Relaxed crystal structures

Cs2Cu2SnTe4 (C222), relaxed in r2SCAN+rVV10:
{"group": "C222", "cell": {"a": 6.277, "b": 15.225, "c": 6.276}, "sites": [["Sn", "2a", 0, 0, 0], ["Cu", "2b", 0, 0.5, 0], ["Cu", "2d", 0, 0, 0.5], ["Cs", "4k", 0.25, 0.25, 0.7597], ["Te", "8l", 0.2589, 0.0994, 0.2601]]}

Tl2Cu2TiTe4 (C222), relaxed in r2SCAN+rVV10:
{"group": "C222", "cell": {"a": 5.956, "b": 14.272, "c": 5.955}, "sites": [["Ti", "2a", 0, 0, 0], ["Cu", "2b", 0, 0.5, 0], ["Cu", "2d", 0, 0, 0.5], ["Tl", "4k", 0.25, 0.25, 0.7681], ["Te", "8l", 0.2524, 0.1064, 0.253]]}

Tl2Cu2HfTe4 (C222), relaxed in r2SCAN+rVV10:
{"group": "C222", "cell": {"a": 6.042, "b": 14.322, "c": 6.037}, "sites": [["Hf", "2a", 0, 0, 0], ["Cu", "2b", 0, 0.5, 0], ["Cu", "2d", 0, 0, 0.5], ["Tl", "4k", 0.25, 0.25, 0.7735], ["Te", "8l", 0.2605, 0.1078, 0.2613]]}

Tl2Cu2HfTe4 (C2/m), relaxed in r2SCAN+rVV10:
{"group": "C2/m", "cell": {"a": 15.253, "b": 4.124, "c": 8.299, "beta": 109.88}, "sites": [["Hf", "2a", 0, 0, 0], ["Te", "4i", 0.4794, 0, 0.2293], ["Te", "4i", 0.1986, 0, 0.1943], ["Cu", "4i", 0.3085, 0, 0.0072], ["Tl", "4i", 0.1354, 0, 0.5675]]}

Tl2Cu2HfTe4 (P42/mcm), relaxed in r2SCAN+rVV10:
{"group": "P4_2/mcm", "cell": {"a": 6.029, "c": 14.41}, "sites": [["Hf", "2b", 0, 0, 0.25], ["Cu", "4e", 0, 0.5, 0.25], ["Tl", "4i", 0.2257, 0.2257, 0], ["Te", "8o", 0.2617, 0.2617, 0.3573]]}

Tl2Cu2TiTe4 (C2/m), relaxed in r2SCAN+rVV10:
{"group": "C2/m", "cell": {"a": 15.152, "b": 4.026, "c": 8.244, "beta": 109.9}, "sites": [["Ti", "2a", 0, 0, 0], ["Te", "4i", 0.4813, 0, 0.2237], ["Te", "4i", 0.1947, 0, 0.1923], ["Cu", "4i", 0.3083, 0, 0.0109], ["Tl", "4i", 0.1327, 0, 0.5683]]}
